Relaxed structures from a DFT study of interstitial N next to interstitial O in Si (Fd-3m)

They can include metastable forms, forms that only their symmetry keeps from distorting, and reference structures, such as a clean host or a free molecule. Many lattices were held, and may come from another functional. Learned potentials proposed many of the starting structures, and made any amorphous part.

A supercell with the defect (1 N, 1 O and 216 Si atoms, net moment 1 μB), relaxed in HSE06:
218
Lattice="16.3327 0 0 0 0 16.3327 0 -16.3327 0" pbc="T T T"
Si 6.145 -15.651 0.696
Si 11.557 -15.65 0.689
Si 0.687 -15.647 0.685
Si 3.417 -12.913 0.689
Si 8.84 -12.927 0.688
Si 14.289 -12.918 0.688
Si 0.689 -10.187 0.677
Si 6.125 -10.206 0.682
Si 11.566 -10.202 0.688
Si 3.405 -7.487 0.666
Si 8.844 -7.486 0.681
Si 14.289 -7.507 0.696
Si 0.687 -4.778 0.678
Si 6.126 -4.766 0.667
Si 11.552 -4.777 0.688
Si 3.416 -2.048 0.677
Si 8.825 -2.05 0.675
Si 14.286 -2.048 0.685
Si 4.787 -14.281 2.033
Si 10.201 -14.289 2.047
Si 15.655 -14.285 2.036
Si 7.484 -11.566 2.048
Si 12.927 -11.562 2.047
Si 2.051 -11.545 2.034
Si 15.653 -8.86 2.045
Si 4.763 -8.843 2.039
Si 10.204 -8.846 2.048
Si 2.048 -6.138 2.035
Si 7.482 -6.125 2.039
Si 12.919 -6.149 2.032
Si 4.777 -3.409 2.036
Si 10.182 -3.412 2.032
Si 15.654 -3.418 2.028
Si 2.056 -0.683 2.027
Si 7.5 -0.682 2.045
Si 12.923 -0.684 2.036
Si 3.437 -15.653 3.366
Si 8.847 -15.654 3.407
Si 14.295 -15.656 3.386
Si 0.689 -12.911 3.377
Si 6.134 -12.928 3.415
Si 11.567 -12.929 3.4
Si 3.41 -10.201 3.41
Si 8.849 -10.211 3.409
Si 14.293 -10.208 3.407
Si 0.689 -7.511 3.389
Si 6.126 -7.488 3.402
Si 11.567 -7.495 3.415
Si 3.418 -4.779 3.386
Si 8.84 -4.771 3.411
Si 14.292 -4.798 3.366
Si 0.696 -2.056 3.373
Si 6.15 -2.05 3.389
Si 11.548 -2.05 3.376
Si 2.091 -14.265 4.689
Si 12.935 -14.295 4.744
Si 15.649 -6.164 4.725
Si 12.904 -3.451 4.688
Si 2.057 -3.417 4.732
Si 4.803 -0.677 4.725
Si 15.668 -0.694 4.721
Si 7.496 -14.291 4.775
Si 4.772 -11.564 4.771
Si 10.212 -11.574 4.769
Si 15.661 -11.565 4.754
Si 12.931 -8.857 4.776
Si 2.047 -8.849 4.774
Si 7.487 -8.849 4.765
Si 4.769 -6.13 4.766
Si 10.203 -6.131 4.772
Si 7.488 -3.407 4.775
Si 10.204 -0.688 4.755
Si 0.757 -15.643 6.006
Si 14.283 -2.117 6.004
Si 6.128 -15.653 6.126
Si 11.574 -15.661 6.095
Si 3.405 -12.928 6.121
Si 8.867 -12.94 6.138
Si 14.3 -12.935 6.095
Si 0.682 -10.213 6.131
Si 6.136 -10.209 6.132
Si 11.578 -10.227 6.138
Si 3.411 -7.487 6.134
Si 8.848 -7.497 6.131
Si 14.292 -7.488 6.127
Si 0.704 -4.826 6.051
Si 6.125 -4.771 6.134
Si 11.568 -4.764 6.121
Si 3.466 -2.065 6.053
Si 8.853 -2.043 6.132
Si 15.636 -3.494 7.346
Si 2.135 -0.663 7.348
Si 15.741 -14.289 7.357
Si 12.929 -0.769 7.356
Si 4.761 -14.29 7.485
Si 10.234 -14.311 7.493
Si 2.037 -11.581 7.495
Si 7.498 -11.575 7.491
Si 12.949 -11.595 7.494
Si 4.769 -8.851 7.489
Si 10.213 -8.858 7.491
Si 15.653 -8.848 7.489
Si 2.046 -6.121 7.485
Si 7.49 -6.13 7.49
Si 12.93 -6.121 7.486
Si 4.758 -3.408 7.487
Si 10.22 -3.398 7.497
Si 7.487 -0.682 7.489
Si 14.636 -15.999 8.483
Si 0.625 -1.986 8.514
Si 3.4 -15.666 8.833
Si 8.851 -15.653 8.85
Si 0.668 -12.958 8.846
Si 6.125 -12.929 8.846
Si 3.402 -10.211 8.847
Si 14.292 -10.212 8.85
Si 0.681 -7.481 8.845
Si 11.568 -7.486 8.846
Si 8.85 -4.763 8.848
Si 14.306 -4.759 8.832
Si 6.12 -2.042 8.846
Si 11.597 -2.029 8.847
Si 11.621 -12.982 8.869
Si 8.857 -10.218 8.857
Si 6.107 -7.468 8.851
Si 3.323 -4.686 8.86
N 15.785 -0.818 9.089
O 13.999 -15.368 9.858
Si 2.033 -14.313 10.207
Si 7.485 -14.29 10.208
Si 4.762 -11.571 10.209
Si 10.232 -11.593 10.213
Si 15.645 -11.579 10.21
Si 2.041 -8.844 10.205
Si 7.481 -8.841 10.205
Si 12.928 -8.847 10.207
Si 4.722 -6.083 10.19
Si 10.211 -6.122 10.21
Si 15.65 -6.12 10.204
Si 7.483 -3.402 10.205
Si 12.954 -3.393 10.207
Si 1.872 -3.235 10.17
Si 4.758 -0.679 10.206
Si 10.217 -0.674 10.21
Si 12.901 -14.263 10.418
Si 15.92 -0.945 10.802
Si 6.121 -15.651 11.565
Si 3.397 -12.941 11.564
Si 8.836 -12.922 11.575
Si 0.681 -10.213 11.562
Si 6.117 -10.198 11.566
Si 11.561 -10.197 11.574
Si 3.391 -7.465 11.559
Si 8.836 -7.476 11.566
Si 14.289 -7.483 11.565
Si 6.103 -4.751 11.559
Si 11.581 -4.757 11.564
Si 0.639 -4.712 11.556
Si 3.348 -2 11.555
Si 8.851 -2.042 11.562
Si 11.49 -15.645 11.656
Si 14.283 -12.852 11.656
Si 0.755 -15.552 11.755
Si 14.196 -2.116 11.754
Si 4.765 -14.291 12.933
Si 2.04 -11.571 12.927
Si 7.478 -11.554 12.929
Si 4.755 -8.83 12.919
Si 10.193 -8.839 12.928
Si 15.651 -8.845 12.921
Si 2.024 -6.089 12.9
Si 7.468 -6.116 12.919
Si 12.929 -6.128 12.934
Si 4.727 -3.384 12.898
Si 10.21 -3.402 12.927
Si 7.484 -0.68 12.922
Si 10.154 -14.269 12.984
Si 15.63 -14.227 13.015
Si 12.906 -11.515 12.983
Si 15.626 -3.453 13.024
Si 2.089 -0.654 13.022
Si 12.867 -0.659 13.012
Si 8.818 -15.656 14.317
Si 14.28 -15.641 14.329
Si 0.691 -12.896 14.338
Si 6.124 -12.924 14.288
Si 11.556 -12.917 14.313
Si 3.403 -10.202 14.279
Si 8.842 -10.202 14.294
Si 14.294 -10.178 14.316
Si 0.679 -7.472 14.268
Si 6.121 -7.481 14.286
Si 11.561 -7.486 14.287
Si 3.395 -4.755 14.276
Si 8.84 -4.764 14.278
Si 11.536 -2.052 14.336
Si 0.678 -2.04 14.314
Si 6.109 -2.04 14.267
Si 3.45 -15.637 14.353
Si 14.275 -4.813 14.354
Si 4.766 -11.559 15.644
Si 2.041 -8.834 15.63
Si 4.758 -6.119 15.639
Si 10.197 -6.126 15.644
Si 7.472 -3.402 15.629
Si 2.055 -14.276 15.675
Si 7.474 -14.284 15.662
Si 12.917 -14.278 15.673
Si 10.197 -11.559 15.667
Si 15.652 -11.544 15.676
Si 7.48 -8.841 15.652
Si 12.921 -8.835 15.662
Si 15.654 -6.16 15.678
Si 2.046 -3.407 15.657
Si 12.915 -3.416 15.676
Si 4.798 -0.683 15.678
Si 10.184 -0.681 15.675
Si 15.65 -0.679 15.67
